Relaxed structures from a DFT study of Al(CH3CH(CH2)CH3)2(CH3) adsorbed on Al-terminated Al3Ta(110)

They can include metastable forms and reference structures, such as a clean host or a free molecule. Learned potentials proposed many of the starting structures, and made any amorphous part.

A slab (Al89C9H21Ta24), relaxed in rev-vdW-DF2 with the first 64 atoms held:
143
Lattice="13.8361 0 0 -3.2695 13.4442 0 0 0 27.5" pbc="T T F"
Al 2.39 0.84 6
Al 9.308 0.84 6
Al 0.252 2.521 6
Al 7.17 2.521 6
Al 5.032 4.201 6
Al 11.95 4.201 6
Al 2.893 5.882 6
Al 9.811 5.882 6
Al 0.755 7.562 6
Al 7.673 7.562 6
Al -1.383 9.243 6
Al 5.535 9.243 6
Al 3.397 10.923 6
Al 10.315 10.923 6
Al 1.259 12.604 6
Al 8.177 12.604 6
Al 0 0 7.36
Ta 6.918 0 7.36
Al 4.78 1.681 7.36
Ta 11.698 1.681 7.36
Ta 2.642 3.361 7.36
Al 9.56 3.361 7.36
Al 0.503 5.042 7.36
Ta 7.421 5.042 7.36
Ta -1.635 6.722 7.36
Al 5.283 6.722 7.36
Ta 3.145 8.403 7.36
Al 10.063 8.403 7.36
Al 1.007 10.083 7.36
Ta 7.925 10.083 7.36
Ta -1.131 11.764 7.36
Al 5.787 11.764 7.36
Al 2.39 0.84 8.72
Al 9.308 0.84 8.72
Al 0.252 2.521 8.72
Al 7.17 2.521 8.72
Al 5.032 4.201 8.72
Al 11.95 4.201 8.72
Al 2.893 5.882 8.72
Al 9.811 5.882 8.72
Al 0.755 7.562 8.72
Al 7.673 7.562 8.72
Al -1.383 9.243 8.72
Al 5.535 9.243 8.72
Al 3.397 10.923 8.72
Al 10.315 10.923 8.72
Al 1.259 12.604 8.72
Al 8.177 12.604 8.72
Ta 0 0 10.079
Al 6.918 0 10.079
Ta 4.78 1.681 10.079
Al 11.698 1.681 10.079
Al 2.642 3.361 10.079
Ta 9.56 3.361 10.079
Ta 0.503 5.042 10.079
Al 7.421 5.042 10.079
Al -1.635 6.722 10.079
Ta 5.283 6.722 10.079
Al 3.145 8.403 10.079
Ta 10.063 8.403 10.079
Ta 1.007 10.083 10.079
Al 7.925 10.083 10.079
Al -1.131 11.764 10.079
Ta 5.787 11.764 10.079
Al 2.388 0.837 11.38
Al 9.305 0.833 11.395
Al 0.25 2.52 11.412
Al 7.163 2.515 11.397
Al 5.028 4.195 11.415
Al 11.95 4.204 11.416
Al 2.894 5.881 11.41
Al 9.814 5.885 11.416
Al 0.757 7.57 11.416
Al 7.674 7.561 11.411
Al -1.377 9.247 11.416
Al 5.532 9.24 11.388
Al 3.399 10.931 11.427
Al 10.314 10.925 11.411
Al 8.173 12.601 11.414
Al 1.264 12.608 11.458
Ta 11.691 1.68 12.79
Ta 2.632 3.365 12.782
Ta 7.425 5.037 12.792
Ta -1.628 6.73 12.795
Ta 3.162 8.403 12.783
Ta 7.931 10.077 12.787
Ta -1.137 11.782 12.774
Ta 3.646 13.433 12.851
Al 4.747 1.656 13.002
Al 9.562 3.365 13.013
Al 0.505 5.052 13.007
Al 5.282 6.696 12.99
Al 10.074 8.409 13.008
Al 1.038 10.133 13.032
Al 5.783 11.731 12.984
Al 10.544 13.438 12.99
Al 9.321 0.836 14.009
Al 2.326 0.86 13.981
Al 0.232 2.534 14.048
Al 7.15 2.538 14.009
Al 2.894 5.892 14.049
Al 7.691 7.546 14.049
Al 5.574 9.183 13.993
Al 5.015 4.199 14.053
Al 11.947 4.208 14.056
Al 9.821 5.882 14.055
Al 0.766 7.578 14.052
Al -1.37 9.262 14.053
Al 3.441 10.843 14.148
Al 10.331 10.929 14.051
Al 8.181 12.592 14.052
Al 1.163 12.621 14.248
Al 3.461 13.024 15.596
H 2.443 0.176 16.189
H 9.211 1.334 16.226
H 4.279 1.932 16.27
C 3.745 10.949 16.347
H 3.112 10.043 16.368
H 4.794 10.624 16.438
H 0.731 11.553 16.434
C 1.084 12.603 16.376
C 3.273 0.104 16.934
H 6.266 12.4 16.891
H 6.797 1.672 17.013
C 7.341 0.714 17.127
H 1.891 12.632 17.133
C 8.843 1.006 17.236
C 3.809 1.515 17.176
H 3.502 11.45 17.3
H 3.001 2.2 17.474
C 6.383 13.214 17.624
H 10.727 0.003 17.693
H 8.605 3.089 17.844
H 4.563 1.508 17.98
H -1.082 11.989 18.012
H 6.992 0.289 18.089
C 9.141 2.183 18.169
H 10.218 2.412 18.194
C -0.636 12.976 18.204
H 1.844 0.198 18.586
H 6.055 12.832 18.606
H 0.122 12.858 18.997
H 8.817 1.949 19.196

A slab (Al89C9H21Ta24), relaxed in rev-vdW-DF2 with the first 64 atoms held:
143
Lattice="13.8361 0 0 -3.2695 13.4442 0 0 0 27.5" pbc="T T F"
Al 2.39 0.84 6
Al 9.308 0.84 6
Al 0.252 2.521 6
Al 7.17 2.521 6
Al 5.032 4.201 6
Al 11.95 4.201 6
Al 2.893 5.882 6
Al 9.811 5.882 6
Al 0.755 7.562 6
Al 7.673 7.562 6
Al -1.383 9.243 6
Al 5.535 9.243 6
Al 3.397 10.923 6
Al 10.315 10.923 6
Al 1.259 12.604 6
Al 8.177 12.604 6
Al 0 0 7.36
Ta 6.918 0 7.36
Al 4.78 1.681 7.36
Ta 11.698 1.681 7.36
Ta 2.642 3.361 7.36
Al 9.56 3.361 7.36
Al 0.503 5.042 7.36
Ta 7.421 5.042 7.36
Ta -1.635 6.722 7.36
Al 5.283 6.722 7.36
Ta 3.145 8.403 7.36
Al 10.063 8.403 7.36
Al 1.007 10.083 7.36
Ta 7.925 10.083 7.36
Ta -1.131 11.764 7.36
Al 5.787 11.764 7.36
Al 2.39 0.84 8.72
Al 9.308 0.84 8.72
Al 0.252 2.521 8.72
Al 7.17 2.521 8.72
Al 5.032 4.201 8.72
Al 11.95 4.201 8.72
Al 2.893 5.882 8.72
Al 9.811 5.882 8.72
Al 0.755 7.562 8.72
Al 7.673 7.562 8.72
Al -1.383 9.243 8.72
Al 5.535 9.243 8.72
Al 3.397 10.923 8.72
Al 10.315 10.923 8.72
Al 1.259 12.604 8.72
Al 8.177 12.604 8.72
Ta 0 0 10.079
Al 6.918 0 10.079
Ta 4.78 1.681 10.079
Al 11.698 1.681 10.079
Al 2.642 3.361 10.079
Ta 9.56 3.361 10.079
Ta 0.503 5.042 10.079
Al 7.421 5.042 10.079
Al -1.635 6.722 10.079
Ta 5.283 6.722 10.079
Al 3.145 8.403 10.079
Ta 10.063 8.403 10.079
Ta 1.007 10.083 10.079
Al 7.925 10.083 10.079
Al -1.131 11.764 10.079
Ta 5.787 11.764 10.079
Al 2.395 0.844 11.412
Al 9.301 0.836 11.43
Al 0.253 2.52 11.411
Al 5.035 4.204 11.385
Al 11.944 4.198 11.414
Al 2.894 5.883 11.412
Al 9.809 5.875 11.411
Al 0.753 7.559 11.416
Al 7.673 7.563 11.412
Al -1.383 9.24 11.415
Al 5.538 9.247 11.416
Al 3.402 10.928 11.397
Al 10.316 10.924 11.411
Al 1.261 12.61 11.39
Al 8.179 12.607 11.388
Al 7.165 2.515 11.465
Ta 6.921 0 12.845
Ta 11.701 1.664 12.786
Ta 2.638 3.366 12.787
Ta 7.402 5.043 12.779
Ta 12.196 6.715 12.793
Ta 3.143 8.408 12.793
Ta 7.933 10.08 12.785
Ta -1.125 11.765 12.789
Al 0.021 0.007 12.989
Al 4.798 1.718 12.995
Al 9.519 3.318 13.047
Al 0.495 5.038 13.006
Al 5.285 6.748 12.992
Al 10.063 8.396 13.006
Al 1.002 10.078 13.011
Al 5.818 11.777 12.975
Al 2.384 0.854 14.047
Al 11.939 4.19 14.046
Al 4.998 4.258 13.988
Al 9.801 5.872 14.041
Al 7.674 7.548 14.05
Al 3.413 10.904 14.006
Al 10.337 10.913 14.049
Al 1.238 12.609 14.001
Al 8.24 12.58 13.993
Al 0.24 2.518 14.051
Al 2.876 5.896 14.052
Al 0.746 7.56 14.056
Al -1.381 9.236 14.056
Al 5.554 9.245 14.058
Al 9.387 0.816 14.158
Al 7.147 2.595 14.268
Al 7.27 0.202 15.574
H 9.523 3.436 16.231
H 7.377 4.738 16.166
H 1.373 12.088 16.176
H 10.223 0.963 16.304
C 9.299 0.361 16.353
C 6.846 2.652 16.351
H 5.745 2.774 16.386
H 6.338 12.759 16.519
H 4.359 1.05 16.787
C 7.504 3.933 16.916
H 7.033 1.86 17.104
C 9.004 3.76 17.149
H 3.751 11.72 17.147
C 3.212 12.692 17.147
C 1.705 12.431 17.196
H 8.826 0.724 17.282
H 3.097 0.045 17.539
C 4.179 0.249 17.523
H 9.462 4.707 17.477
H 9.202 3.008 17.932
H 1.858 10.355 17.853
H 5.732 4.568 18.026
H 0.252 11.082 18.12
C 1.335 11.281 18.136
H 3.523 13.194 18.084
C 6.803 4.386 18.201
H 4.466 0.638 18.514
H 7.247 5.317 18.589
H 6.889 3.617 18.987
H 1.621 11.528 19.172

A slab (Al89C9H21Ta24), relaxed in rev-vdW-DF2 with the first 64 atoms held:
143
Lattice="13.8361 0 0 -3.2695 13.4442 0 0 0 27.5" pbc="T T F"
Al 2.39 0.84 6
Al 9.308 0.84 6
Al 0.252 2.521 6
Al 7.17 2.521 6
Al 5.032 4.201 6
Al 11.95 4.201 6
Al 2.893 5.882 6
Al 9.811 5.882 6
Al 0.755 7.562 6
Al 7.673 7.562 6
Al -1.383 9.243 6
Al 5.535 9.243 6
Al 3.397 10.923 6
Al 10.315 10.923 6
Al 1.259 12.604 6
Al 8.177 12.604 6
Al 0 0 7.36
Ta 6.918 0 7.36
Al 4.78 1.681 7.36
Ta 11.698 1.681 7.36
Ta 2.642 3.361 7.36
Al 9.56 3.361 7.36
Al 0.503 5.042 7.36
Ta 7.421 5.042 7.36
Ta -1.635 6.722 7.36
Al 5.283 6.722 7.36
Ta 3.145 8.403 7.36
Al 10.063 8.403 7.36
Al 1.007 10.083 7.36
Ta 7.925 10.083 7.36
Ta -1.131 11.764 7.36
Al 5.787 11.764 7.36
Al 2.39 0.84 8.72
Al 9.308 0.84 8.72
Al 0.252 2.521 8.72
Al 7.17 2.521 8.72
Al 5.032 4.201 8.72
Al 11.95 4.201 8.72
Al 2.893 5.882 8.72
Al 9.811 5.882 8.72
Al 0.755 7.562 8.72
Al 7.673 7.562 8.72
Al -1.383 9.243 8.72
Al 5.535 9.243 8.72
Al 3.397 10.923 8.72
Al 10.315 10.923 8.72
Al 1.259 12.604 8.72
Al 8.177 12.604 8.72
Ta 0 0 10.079
Al 6.918 0 10.079
Ta 4.78 1.681 10.079
Al 11.698 1.681 10.079
Al 2.642 3.361 10.079
Ta 9.56 3.361 10.079
Ta 0.503 5.042 10.079
Al 7.421 5.042 10.079
Al -1.635 6.722 10.079
Ta 5.283 6.722 10.079
Al 3.145 8.403 10.079
Ta 10.063 8.403 10.079
Ta 1.007 10.083 10.079
Al 7.925 10.083 10.079
Al -1.131 11.764 10.079
Ta 5.787 11.764 10.079
Al 2.393 0.844 11.414
Al 0.252 2.519 11.411
Al 7.167 2.514 11.425
Al 5.034 4.204 11.388
Al 11.944 4.197 11.416
Al 2.893 5.883 11.411
Al 9.81 5.875 11.416
Al 0.752 7.56 11.416
Al 7.673 7.563 11.41
Al -1.384 9.24 11.416
Al 5.538 9.249 11.415
Al 3.403 10.929 11.396
Al 10.316 10.924 11.412
Al 1.261 12.611 11.395
Al 8.178 12.608 11.38
Al 9.303 0.836 11.461
Ta 11.703 1.662 12.773
Ta 2.635 3.367 12.787
Ta 7.405 5.042 12.783
Ta 12.195 6.714 12.795
Ta 3.141 8.407 12.792
Ta 7.934 10.08 12.782
Ta -1.125 11.764 12.789
Ta 6.918 0.012 12.851
Al 0.022 0.007 12.99
Al 4.782 1.713 12.982
Al 9.529 3.311 13.033
Al 0.492 5.036 13.008
Al 5.284 6.748 12.99
Al 10.062 8.393 13.007
Al 1.004 10.079 13.012
Al 5.82 11.79 13.002
Al 4.993 4.261 13.993
Al 2.876 5.898 14.049
Al 7.672 7.553 14.049
Al 3.417 10.905 14.008
Al 10.334 10.911 14.048
Al 1.244 12.607 14.009
Al 8.24 12.585 13.982
Al 2.385 0.852 14.053
Al 0.235 2.515 14.051
Al 7.126 2.602 14.142
Al 11.936 4.182 14.053
Al 9.801 5.867 14.051
Al 0.745 7.562 14.055
Al -1.381 9.236 14.056
Al 5.552 9.245 14.053
Al 9.4 0.824 14.258
Al 7.071 0.424 15.59
H 1.349 12.091 16.227
H 8.14 13.286 16.195
C 6.8 2.481 16.349
H 7.406 3.405 16.348
H 6.309 11.523 16.27
C 9.493 0.85 16.375
H 9.833 1.903 16.448
H 5.744 2.78 16.449
H 4.271 1.012 16.926
C 7.307 13.355 16.938
H 3.776 11.774 17.004
H 8.674 0.801 17.117
C 3.218 12.724 17.123
C 6.775 11.943 17.178
C 1.721 12.41 17.238
H 7.075 2.004 17.307
H 7.583 11.259 17.481
C 4.168 0.186 17.648
H -0.172 13.384 17.72
H 1.992 10.323 17.816
H 11.654 1.474 18.018
H 6.017 11.949 17.978
H 3.566 13.152 18.084
C 11.209 0.486 18.209
H 0.373 10.973 18.189
C 1.447 11.216 18.157
H 4.498 0.559 18.633
H 8.73 13.267 18.595
H 10.449 0.602 18.999
H 1.777 11.442 19.185

A slab (Al89C9H21Ta24), relaxed in rev-vdW-DF2 with the first 64 atoms held:
143
Lattice="13.8361 0 0 -3.2695 13.4442 0 0 0 27.5" pbc="T T F"
Al 2.39 0.84 6
Al 9.308 0.84 6
Al 0.252 2.521 6
Al 7.17 2.521 6
Al 5.032 4.201 6
Al 11.95 4.201 6
Al 2.893 5.882 6
Al 9.811 5.882 6
Al 0.755 7.562 6
Al 7.673 7.562 6
Al -1.383 9.243 6
Al 5.535 9.243 6
Al 3.397 10.923 6
Al 10.315 10.923 6
Al 1.259 12.604 6
Al 8.177 12.604 6
Al 0 0 7.36
Ta 6.918 0 7.36
Al 4.78 1.681 7.36
Ta 11.698 1.681 7.36
Ta 2.642 3.361 7.36
Al 9.56 3.361 7.36
Al 0.503 5.042 7.36
Ta 7.421 5.042 7.36
Ta -1.635 6.722 7.36
Al 5.283 6.722 7.36
Ta 3.145 8.403 7.36
Al 10.063 8.403 7.36
Al 1.007 10.083 7.36
Ta 7.925 10.083 7.36
Ta -1.131 11.764 7.36
Al 5.787 11.764 7.36
Al 2.39 0.84 8.72
Al 9.308 0.84 8.72
Al 0.252 2.521 8.72
Al 7.17 2.521 8.72
Al 5.032 4.201 8.72
Al 11.95 4.201 8.72
Al 2.893 5.882 8.72
Al 9.811 5.882 8.72
Al 0.755 7.562 8.72
Al 7.673 7.562 8.72
Al -1.383 9.243 8.72
Al 5.535 9.243 8.72
Al 3.397 10.923 8.72
Al 10.315 10.923 8.72
Al 1.259 12.604 8.72
Al 8.177 12.604 8.72
Ta 0 0 10.079
Al 6.918 0 10.079
Ta 4.78 1.681 10.079
Al 11.698 1.681 10.079
Al 2.642 3.361 10.079
Ta 9.56 3.361 10.079
Ta 0.503 5.042 10.079
Al 7.421 5.042 10.079
Al -1.635 6.722 10.079
Ta 5.283 6.722 10.079
Al 3.145 8.403 10.079
Ta 10.063 8.403 10.079
Ta 1.007 10.083 10.079
Al 7.925 10.083 10.079
Al -1.131 11.764 10.079
Ta 5.787 11.764 10.079
Al 2.393 0.844 11.414
Al 0.252 2.519 11.411
Al 7.168 2.514 11.426
Al 5.034 4.204 11.388
Al 11.944 4.197 11.416
Al 2.893 5.883 11.411
Al 9.81 5.875 11.416
Al 0.752 7.56 11.416
Al 7.673 7.563 11.41
Al -1.384 9.24 11.416
Al 5.538 9.249 11.414
Al 3.403 10.929 11.398
Al 10.316 10.924 11.412
Al 1.261 12.611 11.395
Al 8.178 12.608 11.38
Al 9.303 0.836 11.46
Ta 11.703 1.662 12.774
Ta 2.636 3.367 12.787
Ta 7.405 5.042 12.783
Ta 12.195 6.714 12.795
Ta 3.141 8.408 12.792
Ta 7.934 10.079 12.781
Ta -1.124 11.764 12.789
Ta 6.919 0.012 12.852
Al 0.022 0.006 12.99
Al 4.783 1.714 12.984
Al 9.529 3.311 13.032
Al 0.492 5.036 13.008
Al 5.284 6.748 12.99
Al 10.062 8.393 13.006
Al 1.004 10.079 13.013
Al 5.819 11.789 13.001
Al 4.993 4.261 13.994
Al 2.876 5.898 14.049
Al 7.672 7.553 14.049
Al 3.416 10.906 14.01
Al 10.334 10.91 14.048
Al 1.245 12.607 14.009
Al 8.24 12.584 13.981
Al 2.385 0.852 14.052
Al 0.235 2.515 14.051
Al 7.128 2.605 14.145
Al 11.937 4.182 14.053
Al 9.801 5.867 14.051
Al 0.745 7.562 14.055
Al -1.381 9.236 14.056
Al 5.552 9.245 14.053
Al 9.401 0.822 14.253
Al 7.084 0.427 15.593
H 1.336 12.118 16.237
H 8.124 13.237 16.18
C 6.83 2.499 16.347
H 7.455 3.41 16.349
H 6.264 11.503 16.257
C 9.493 0.829 16.375
H 9.85 1.876 16.448
H 5.781 2.817 16.456
H 4.281 1.059 16.877
C 7.295 13.315 16.927
H 3.75 11.788 17.024
H 8.68 0.793 17.124
C 3.206 12.748 17.132
C 6.744 11.909 17.163
C 1.705 12.457 17.243
H 7.098 2.008 17.299
H 7.544 11.211 17.454
C 4.165 0.253 17.619
H 3.091 0.021 17.691
H 1.944 10.381 17.873
H 11.674 1.411 18.007
H 5.993 11.921 17.97
H 3.556 13.18 18.091
C 11.215 0.429 18.197
H 0.331 11.06 18.219
C 1.408 11.289 18.189
H 4.493 0.646 18.596
H 8.728 13.195 18.573
H 10.462 0.553 18.993
H 1.734 11.534 19.213
